Relaxed structures from a DFT study of Si on Ga's site at the threading mixed (a+c) dislocation in GaN (P63mc)

They can include metastable forms and reference structures, such as a clean host or a free molecule. Learned potentials proposed many of the starting structures, and made any amorphous part.

The defect in the dipole's cell (Ga335N336Si, charge -1), relaxed in r2SCAN:
672
Lattice="19.2073 -19.3712 2.4399 18.9034 19.3712 -3.2153 0 0 10.3674" pbc="T T T"
N 21.714 9.21 -1.757
N 16.965 12.001 -1.836
N 23.347 11.986 -1.766
N 20.182 11.981 -1.723
N 15.644 14.819 -1.656
Ga 13.664 10.197 -1.594
N 18.802 14.766 -1.586
N 21.96 14.756 -1.593
Ga 28.043 7.437 -1.486
Ga 26.452 10.153 -1.35
N 20.66 17.537 -1.374
Ga 16.889 10.128 -1.265
Ga 15.341 12.94 -1.272
N 17.497 17.579 -1.345
Ga 24.919 7.41 -1.185
Ga 23.303 10.149 -1.158
Ga 24.945 12.907 -1.159
Ga 26.634 4.692 -1.113
Ga 18.546 7.357 -1.135
Ga 21.76 7.382 -1.073
Ga 20.116 10.13 -1.126
Ga 18.584 12.895 -1.081
Ga 21.785 12.9 -1.055
Ga 20.338 4.614 -0.911
Ga 23.519 4.636 -0.933
Ga 17.26 15.695 -0.87
Ga 20.409 15.67 -0.877
Ga 28.63 2.039 -0.787
Ga 25.476 1.892 -0.7
Ga 32.223 1.274 -0.551
Ga 19.142 1.826 -0.628
Ga 22.307 1.86 -0.639
Ga 19.123 18.456 -0.639
Ga 30.388 -0.594 -0.471
Ga 35.381 1.058 -0.532
Ga 27.384 -0.844 -0.373
Ga 24.223 -0.901 -0.348
N 7.081 4.629 -0.277
N 32.572 4.795 -0.331
Ga 12.854 0.541 -0.124
Ga 34.174 3.808 -0.06
N 10.357 4.57 -0.118
N 8.852 7.374 -0.085
Ga 9.891 0.84 0.04
N 10.505 10.171 0.033
Ga 29.458 -3.625 0.069
Ga 3.585 0.918 0.088
Ga 6.745 0.909 0.059
N 12.119 7.319 0.196
Ga 16.783 -3.797 0.319
Ga 5.45 3.691 0.279
Ga 8.661 3.663 0.335
N 29.56 4.79 0.296
N 13.724 4.41 0.402
Ga 7.207 6.46 0.446
N 13.716 10.19 0.384
Ga 31.233 -6.265 0.525
N 27.981 7.462 0.454
Ga 11.932 3.58 0.556
Ga 10.429 6.414 0.623
N 15.328 7.295 0.584
N 26.407 10.176 0.594
N 12.202 -4.777 0.739
N 16.915 10.14 0.704
N 15.37 12.993 0.699
Ga 15.392 -6.587 0.844
Ga 31.197 4.09 0.761
N 26.607 4.674 0.83
N 18.565 7.339 0.83
N 24.897 7.408 0.761
Ga 12.076 9.213 0.824
N 20.117 10.136 0.832
N 23.282 10.161 0.793
N 24.899 12.941 0.79
N 10.643 -7.444 0.903
N 17.128 4.512 0.926
Ga 29.606 6.597 0.912
N 21.763 7.372 0.881
N 18.575 12.922 0.879
N 21.756 12.926 0.899
N 33.593 -1.541 1.003
N 20.365 4.583 1.05
N 23.531 4.615 1.019
Ga 13.674 6.3 1.006
Ga 13.666 12.084 1.018
Ga 13.84 -9.272 1.092
Ga 28.017 9.265 1.082
N 17.151 15.734 1.076
N 20.346 15.707 1.076
Ga 13.843 -4.061 1.196
N 28.672 1.985 1.165
Ga 15.263 9.196 1.179
N 7.555 -7.397 1.258
N 9.234 -4.674 1.286
N 16.01 1.641 1.35
N 19.168 1.783 1.332
N 22.336 1.831 1.319
N 25.507 1.861 1.259
Ga 26.505 6.517 1.331
N 19.058 18.496 1.314
Ga 12.274 -6.588 1.35
Ga 33.422 -3.43 1.353
N 30.352 -0.574 1.449
N 35.391 1.071 1.42
N 32.257 1.336 1.386
Ga 28.206 3.812 1.423
Ga 16.946 6.412 1.403
Ga 18.499 9.211 1.418
Ga 24.879 9.239 1.361
Ga 16.913 12.002 1.39
Ga 10.69 -9.247 1.52
N 6.179 -4.616 1.523
Ga 23.372 6.472 1.53
Ga 21.714 9.223 1.473
Ga 20.155 11.978 1.503
Ga 23.343 11.986 1.468
Ga 15.413 14.829 1.534
N 11.207 -1.99 1.574
N 21.075 -0.965 1.649
N 24.24 -0.931 1.607
N 27.391 -0.875 1.577
Ga 15.601 3.518 1.581
Ga 20.186 6.454 1.555
Ga 18.722 14.744 1.639
Ga 21.92 14.742 1.636
N 8.07 -1.856 1.703
N 14.762 -1.366 1.706
N 17.898 -1.054 1.719
Ga 18.809 3.657 1.742
Ga 25.144 3.718 1.686
Ga 9.166 -6.511 1.8
N 4.916 -1.836 1.793
N 12.835 0.568 1.806
Ga 21.999 3.695 1.768
Ga 10.836 -3.826 1.864
N 23.004 -3.714 1.915
N 26.201 -3.683 1.922
Ga 35.229 -0.799 1.866
N 34.147 3.877 1.872
Ga 17.444 17.537 1.887
Ga 20.619 17.512 1.855
N 19.855 -3.749 2.01
N 29.482 -3.603 2.041
Ga 32.158 -0.58 1.966
N 3.608 0.94 2.043
N 6.768 0.934 2.013
N 9.904 0.877 1.991
Ga 23.974 0.941 2.031
Ga 27.167 1.005 1.975
N 23.075 -14.73 2.142
N 24.792 -6.471 2.128
Ga 17.669 0.834 2.1
Ga 20.806 0.91 2.069
Ga 30.366 1.427 2.051
N 19.913 -14.712 2.226
N 24.821 -11.982 2.245
N 23.256 -9.234 2.245
N 21.605 -6.49 2.173
N 28.027 -6.429 2.231
Ga 7.78 -3.713 2.157
Ga 14.657 0.581 2.249
Ga 33.86 2.028 2.202
N 5.47 3.71 2.236
N 21.628 -11.982 2.28
N 26.469 -9.22 2.279
N 16.761 -3.881 2.255
Ga 4.656 -3.696 2.29
Ga 25.881 -1.807 2.335
Ga 29.065 -1.719 2.301
N 8.689 3.692 2.297
N 16.791 -14.647 2.431
N 20.084 -9.248 2.362
N 18.462 -6.538 2.373
Ga 19.55 -1.882 2.43
Ga 22.712 -1.844 2.36
Ga 12.881 -1.397 2.411
Ga 9.714 -1.005 2.398
N 7.219 6.468 2.404
N 18.474 -11.966 2.456
N 31.322 -6.339 2.508
Ga 16.39 -2.033 2.533
Ga 3.371 -0.925 2.531
Ga 6.536 -0.934 2.475
N 11.964 3.594 2.513
Ga 19.632 -18.44 2.587
N 16.931 -9.255 2.634
Ga 24.64 -4.595 2.622
N 31.078 3.762 2.571
N 10.464 6.423 2.59
Ga 21.473 -4.625 2.671
Ga 27.884 -4.529 2.697
Ga 11.568 1.702 2.717
Ga 5.224 1.845 2.736
Ga 8.394 1.815 2.736
Ga 21.486 -15.682 2.757
N 15.335 -11.931 2.783
Ga 23.223 -7.378 2.82
Ga 26.425 -7.343 2.844
N 15.332 -6.56 2.783
Ga 2.063 1.847 2.778
N 29.546 6.53 2.85
N 12.116 9.193 2.797
Ga 18.355 -15.654 2.889
Ga 23.222 -12.912 2.86
Ga 21.69 -10.155 2.938
Ga 24.864 -10.135 2.891
Ga 20.078 -7.411 2.947
Ga 18.378 -4.683 2.855
Ga 7.1 4.603 2.946
Ga 32.676 4.692 2.92
Ga 20.066 -12.913 2.965
Ga 28.074 -10.127 2.996
N 13.782 -9.241 3.032
Ga 29.67 -7.29 3.032
N 13.722 -3.78 3.014
N 13.739 6.301 2.984
N 27.969 9.234 3.023
N 13.706 12.095 2.993
Ga 18.548 -10.16 3.133
Ga 31.185 -4.463 3.128
Ga 10.364 4.533 3.096
Ga 8.839 7.36 3.132
Ga 16.941 -12.876 3.212
N 12.2 -11.896 3.229
Ga 16.962 -7.438 3.244
N 33.112 -3.51 3.24
N 15.301 9.19 3.152
Ga 10.458 10.162 3.247
N 12.21 -6.53 3.29
Ga 15.313 -4.72 3.336
N 26.451 6.473 3.276
N 24.853 9.223 3.308
N 28.108 3.722 3.363
N 16.976 6.389 3.369
Ga 12.08 7.309 3.407
N 18.516 9.21 3.381
N 21.71 9.214 3.427
N 16.939 12.03 3.359
N 23.343 11.989 3.418
Ga 15.411 -10.139 3.47
N 10.633 -9.211 3.461
N 15.543 3.524 3.521
Ga 29.703 4.732 3.543
N 20.176 6.431 3.513
N 23.338 6.442 3.481
N 20.172 11.989 3.461
N 15.475 14.936 3.526
Ga 13.831 -12.793 3.632
N 25.075 3.669 3.633
Ga 13.764 4.43 3.638
Ga 13.662 10.208 3.596
N 18.761 14.779 3.592
N 21.945 14.76 3.589
Ga 13.836 -7.446 3.687
N 9.105 -6.468 3.743
N 18.767 3.625 3.701
N 21.947 3.654 3.723
Ga 28.041 7.438 3.698
N 10.737 -3.741 3.799
N 35.109 -0.825 3.8
Ga 15.291 7.314 3.794
Ga 26.45 10.154 3.833
N 20.649 17.54 3.811
N 17.475 17.595 3.848
Ga 12.262 -10.109 3.894
N 32.121 -0.601 3.892
N 27.09 0.958 3.935
Ga 16.878 10.147 3.919
Ga 15.315 13.029 3.904
Ga 12.351 -4.73 3.985
N 17.618 0.792 4.05
N 20.747 0.862 4.023
N 23.903 0.892 3.987
N 30.302 1.309 3.989
Ga 18.541 7.363 4.048
Ga 24.916 7.413 3.999
Ga 23.3 10.151 4.026
Ga 24.943 12.909 4.024
Ga 10.707 -7.421 4.148
N 7.709 -3.663 4.102
N 33.848 2.084 4.146
Ga 17.082 4.567 4.138
Ga 26.628 4.697 4.071
Ga 21.757 7.386 4.11
Ga 20.111 10.136 4.056
Ga 18.573 12.909 4.103
Ga 21.78 12.904 4.129
N 4.595 -3.655 4.24
N 14.618 0.551 4.183
N 22.645 -1.893 4.315
N 25.806 -1.854 4.29
N 28.961 -1.778 4.258
N 12.826 -1.325 4.347
Ga 20.335 4.616 4.272
Ga 23.515 4.638 4.25
Ga 17.178 15.707 4.27
Ga 20.387 15.673 4.301
N 19.491 -1.937 4.385
Ga 33.459 -1.804 4.373
N 9.653 -0.954 4.358
N 6.474 -0.888 4.431
Ga 28.603 2.054 4.4
N 19.649 -18.415 4.543
Ga 7.578 -7.394 4.499
Ga 9.26 -4.696 4.53
N 16.383 -2.113 4.484
N 3.312 -0.884 4.485
Ga 22.301 1.862 4.545
Ga 25.464 1.895 4.483
Ga 19.105 18.457 4.543
N 21.402 -4.671 4.621
N 24.562 -4.638 4.576
N 27.751 -4.585 4.647
Ga 35.344 0.966 4.638
Ga 32.212 1.231 4.63
Ga 15.986 1.721 4.571
Ga 19.139 1.828 4.556
N 21.498 -15.663 4.71
Ga 30.331 -0.583 4.715
N 11.504 1.783 4.675
N 2.007 1.885 4.731
N 5.176 1.883 4.69
N 8.352 1.86 4.692
N 18.353 -15.629 4.837
N 23.222 -12.902 4.814
N 24.854 -10.143 4.847
N 23.184 -7.403 4.773
N 26.395 -7.377 4.804
N 18.291 -4.744 4.799
Ga 6.164 -4.629 4.759
Ga 11.154 -2.074 4.808
Ga 24.207 -0.898 4.836
Ga 27.351 -0.839 4.808
N 20.051 -12.901 4.914
N 21.665 -10.159 4.888
N 20.023 -7.436 4.894
N 30.886 -4.593 4.938
Ga 8.036 -1.887 4.93
Ga 14.733 -1.281 4.944
Ga 17.877 -0.992 4.941
Ga 21.048 -0.926 4.876
N 7.078 4.625 4.906
N 32.573 4.78 4.854
N 28.075 -10.154 4.958
N 29.642 -7.377 4.996
Ga 4.881 -1.857 5.022
N 18.506 -10.164 5.077
Ga 22.967 -3.684 5.144
Ga 26.131 -3.656 5.144
Ga 12.853 0.541 5.06
Ga 34.174 3.781 5.117
N 10.357 4.569 5.066
N 8.847 7.364 5.098
N 16.907 -12.858 5.153
N 16.888 -7.473 5.187
Ga 19.838 -3.71 5.244
Ga 9.89 0.84 5.224
Ga 6.743 0.909 5.243
N 10.487 10.145 5.217
Ga 18.126 -17.484 5.319
N 15.19 -4.814 5.274
Ga 29.337 -3.619 5.277
Ga 3.58 0.916 5.272
Ga 23.11 -14.757 5.372
N 15.352 -10.16 5.411
Ga 21.604 -6.466 5.405
Ga 24.772 -6.446 5.353
Ga 27.988 -6.407 5.44
N 12.12 7.32 5.381
Ga 19.964 -14.75 5.464
Ga 21.658 -11.993 5.514
Ga 24.831 -11.989 5.471
Ga 23.262 -9.224 5.475
Ga 26.455 -9.213 5.501
Ga 16.78 -3.797 5.503
Ga 5.447 3.688 5.463
Ga 8.66 3.662 5.518
N 29.562 4.782 5.481
N 13.763 -12.839 5.571
Ga 20.111 -9.24 5.6
N 13.759 -7.483 5.627
Ga 18.483 -6.51 5.614
N 13.725 4.411 5.586
Ga 7.202 6.454 5.63
N 27.984 7.458 5.638
N 13.721 10.203 5.571
Ga 16.865 -14.7 5.673
Ga 18.526 -11.985 5.696
Ga 31.187 -6.303 5.75
Ga 11.932 3.58 5.74
N 12.199 -10.141 5.833
Ga 10.429 6.414 5.806
N 15.328 7.299 5.768
N 26.409 10.174 5.777
Ga 16.979 -9.266 5.876
N 12.201 -4.776 5.923
Ga 31.197 4.066 5.944
N 24.898 7.406 5.945
N 16.912 10.152 5.886
N 15.378 13.069 5.886
Ga 15.401 -11.969 6.026
Ga 15.39 -6.587 6.028
N 26.607 4.672 6.015
N 18.564 7.343 6.013
Ga 12.076 9.218 6.004
N 20.12 10.133 6.014
N 23.284 10.158 5.976
N 24.903 12.939 5.973
N 10.641 -7.443 6.087
N 17.127 4.513 6.109
Ga 29.608 6.591 6.094
N 21.764 7.371 6.065
N 18.59 12.924 6.065
N 21.763 12.925 6.084
N 20.363 4.584 6.233
N 23.53 4.615 6.202
Ga 13.674 6.301 6.189
Ga 13.661 12.116 6.189
N 17.308 15.758 6.229
Ga 13.839 -9.271 6.276
N 33.529 -1.664 6.323
Ga 28.019 9.262 6.265
N 20.399 15.714 6.255
N 7.553 -7.396 6.441
Ga 13.841 -4.06 6.38
N 25.501 1.862 6.442
N 28.661 1.981 6.353
Ga 15.262 9.203 6.362
Ga 12.269 -11.936 6.473
Ga 12.273 -6.587 6.534
N 9.231 -4.673 6.469
N 16.009 1.642 6.534
N 19.166 1.784 6.515
N 22.332 1.831 6.503
Ga 26.506 6.515 6.515
Ga 24.881 9.238 6.544
N 19.067 18.512 6.499
N 35.373 1.036 6.6
N 32.248 1.32 6.57
Ga 28.207 3.809 6.612
Ga 16.946 6.414 6.586
Ga 18.498 9.215 6.599
Ga 16.914 12.017 6.561
Ga 10.689 -9.246 6.704
N 6.173 -4.614 6.706
N 30.335 -0.58 6.654
Ga 20.185 6.455 6.738
Ga 23.372 6.471 6.714
Ga 21.716 9.22 6.657
Ga 20.163 11.971 6.686
Ga 23.348 11.983 6.651
N 11.206 -1.989 6.757
N 21.07 -0.965 6.833
N 24.23 -0.93 6.791
N 27.37 -0.871 6.76
Ga 15.6 3.519 6.764
Ga 18.802 14.745 6.815
Ga 21.95 14.741 6.82
Ga 15.642 14.886 6.764
N 8.068 -1.855 6.886
N 14.761 -1.366 6.89
N 17.895 -1.055 6.903
Ga 18.808 3.658 6.926
Ga 25.143 3.718 6.87
Ga 9.165 -6.51 6.983
Ga 10.834 -3.826 7.048
Ga 33.138 -3.463 7.038
N 4.91 -1.835 6.976
Ga 35.154 -0.847 7.037
N 12.834 0.568 6.99
Ga 21.998 3.695 6.952
N 34.148 3.868 7.05
Ga 20.629 17.517 7.036
N 22.988 -3.715 7.099
N 26.159 -3.686 7.105
Ga 32.154 -0.613 7.144
Ga 17.466 17.546 7.058
N 19.849 -3.749 7.194
N 29.348 -3.6 7.222
N 3.605 0.94 7.226
N 6.766 0.935 7.197
N 9.903 0.878 7.175
Ga 23.97 0.941 7.216
Ga 27.158 1.005 7.161
Ga 30.361 1.404 7.219
N 18.056 -17.457 7.268
N 23.07 -14.734 7.326
N 24.78 -6.474 7.312
Ga 7.776 -3.713 7.34
Ga 17.668 0.835 7.284
Ga 20.804 0.91 7.253
N 19.904 -14.723 7.411
N 24.817 -11.987 7.428
N 23.251 -9.238 7.429
N 21.599 -6.492 7.357
N 28.004 -6.439 7.41
N 16.758 -3.882 7.439
Ga 14.656 0.581 7.433
Ga 33.856 2.017 7.375
N 5.47 3.711 7.42
N 21.624 -11.987 7.464
N 20.081 -9.251 7.547
N 26.461 -9.229 7.462
Ga 4.648 -3.695 7.471
Ga 22.705 -1.845 7.545
Ga 25.87 -1.809 7.52
Ga 29.036 -1.72 7.491
N 8.689 3.693 7.48
N 16.787 -14.657 7.614
N 18.471 -11.971 7.64
N 18.459 -6.539 7.557
Ga 19.547 -1.882 7.615
Ga 12.88 -1.396 7.595
Ga 9.713 -1.005 7.582
N 7.221 6.471 7.589
N 31.25 -6.412 7.718
Ga 16.388 -2.034 7.717
Ga 3.364 -0.925 7.715
Ga 6.533 -0.934 7.659
N 11.964 3.595 7.696
Ga 19.622 -18.452 7.772
N 16.93 -9.258 7.818
Ga 24.618 -4.599 7.809
N 31.081 3.76 7.759
N 10.463 6.425 7.773
Ga 21.481 -15.687 7.941
Ga 21.464 -4.627 7.856
Ga 27.828 -4.543 7.888
Ga 11.568 1.703 7.901
Ga 5.223 1.846 7.919
Ga 8.393 1.816 7.919
Ga 23.218 -12.916 8.044
N 15.334 -11.937 7.967
Ga 23.216 -7.382 8.003
Ga 26.411 -7.353 8.024
N 15.332 -6.561 7.966
Ga 18.374 -4.684 8.04
Ga 2.059 1.847 7.961
N 29.547 6.53 8.032
N 12.117 9.194 7.978
Ga 18.343 -15.674 8.071
Ga 20.061 -12.92 8.149
Ga 21.686 -10.159 8.122
Ga 24.859 -10.141 8.075
Ga 20.075 -7.414 8.131
Ga 31.156 -4.434 8.071
Ga 7.101 4.606 8.13
Ga 32.68 4.689 8.099
Ga 28.063 -10.142 8.181
N 13.782 -9.244 8.216
Ga 29.635 -7.326 8.225
N 13.723 -3.781 8.198
N 13.739 6.3 8.168
N 27.97 9.233 8.207
N 13.73 12.082 8.167
Ga 18.546 -10.164 8.317
Ga 10.364 4.534 8.279
Ga 8.842 7.366 8.317
N 15.306 9.183 8.336
Ga 16.938 -12.885 8.396
N 12.203 -11.902 8.413
Ga 16.96 -7.441 8.428
Ga 10.468 10.176 8.433
N 12.211 -6.532 8.473
Ga 15.312 -4.722 8.52
N 26.454 6.469 8.46
N 24.856 9.22 8.491
N 10.635 -9.214 8.645
N 28.119 3.713 8.552
N 16.978 6.386 8.553
Ga 12.08 7.309 8.589
N 18.525 9.2 8.562
Ga 15.41 -10.144 8.654
N 15.543 3.523 8.704
Ga 29.707 4.734 8.725
N 20.18 6.428 8.696
N 23.341 6.439 8.665
Ga 13.831 -12.805 8.815
N 25.08 3.666 8.817
Ga 13.764 4.429 8.822
Ga 13.836 -7.448 8.87
N 9.107 -6.469 8.927
N 33.68 -3.078 8.914
N 18.769 3.624 8.885
N 21.951 3.652 8.907
N 10.74 -3.742 8.983
N 35.124 -0.717 9.044
Ga 15.292 7.309 8.977
Ga 12.263 -10.114 9.077
N 32.268 -0.607 9.111
N 27.107 0.954 9.123
Ga 12.352 -4.732 9.169
N 17.62 0.792 9.234
N 20.752 0.861 9.207
N 23.913 0.891 9.173
N 30.337 1.276 9.163
Ga 10.708 -7.424 9.331
N 7.716 -3.663 9.285
N 33.855 2.121 9.328
Ga 17.084 4.565 9.322
N 4.614 -3.653 9.421
N 29.011 -1.776 9.448
N 14.62 0.551 9.366
N 22.657 -1.893 9.5
N 25.833 -1.855 9.477
N 12.827 -1.325 9.53
N 9.655 -0.954 9.541
N 19.496 -1.937 9.569
Si 33.642 -1.554 9.579
N 6.478 -0.886 9.614
N 19.646 -18.415 9.726
Ga 7.581 -7.396 9.682
Ga 9.265 -4.697 9.713
N 16.386 -2.113 9.668
N 3.319 -0.88 9.668
N 21.412 -4.669 9.807
N 24.59 -4.633 9.766
Ga 15.987 1.72 9.755
N 21.497 -15.663 9.894
Ga 6.176 -4.63 9.942
N 27.823 -4.578 9.854
N 11.505 1.784 9.859
N 2.016 1.891 9.914
N 5.181 1.886 9.873
N 8.354 1.862 9.875
N 18.349 -15.636 10.018
N 23.223 -12.901 9.998
N 24.857 -10.141 10.032
N 23.189 -7.4 9.957
N 26.404 -7.371 9.988
N 18.296 -4.742 9.984
Ga 11.156 -2.074 9.991
N 20.05 -12.903 10.097
N 21.666 -10.159 10.072
N 28.082 -10.144 10.145
N 20.026 -7.435 10.078
N 31.116 -4.494 10.068
Ga 8.039 -1.887 10.113
Ga 14.735 -1.281 10.128
Ga 17.88 -0.992 10.125
Ga 21.055 -0.927 10.06
N 29.661 -7.348 10.195
Ga 4.887 -1.857 10.204
N 16.908 -12.861 10.337
N 18.507 -10.164 10.261
Ga 22.983 -3.684 10.328
Ga 26.172 -3.655 10.332
N 16.89 -7.472 10.37
Ga 19.845 -3.71 10.427
Ga 18.111 -17.497 10.487
Ga 24.779 -6.445 10.538
N 15.193 -4.813 10.458
Ga 19.96 -14.753 10.644
Ga 23.11 -14.756 10.555
N 15.353 -10.16 10.594
Ga 21.608 -6.466 10.589
Ga 27.996 -6.405 10.634
Ga 21.658 -11.994 10.697
Ga 24.832 -11.987 10.655
Ga 23.264 -9.223 10.659
Ga 26.459 -9.208 10.686
N 13.766 -12.841 10.754
Ga 20.112 -9.24 10.783
N 13.761 -7.483 10.81
Ga 18.485 -6.51 10.798
Ga 16.863 -14.705 10.855
Ga 18.525 -11.986 10.879
N 12.201 -10.142 11.016
Ga 16.98 -9.266 11.06
Ga 15.401 -11.97 11.208
Ga 12.271 -11.937 11.656
N 18.083 -17.424 12.442
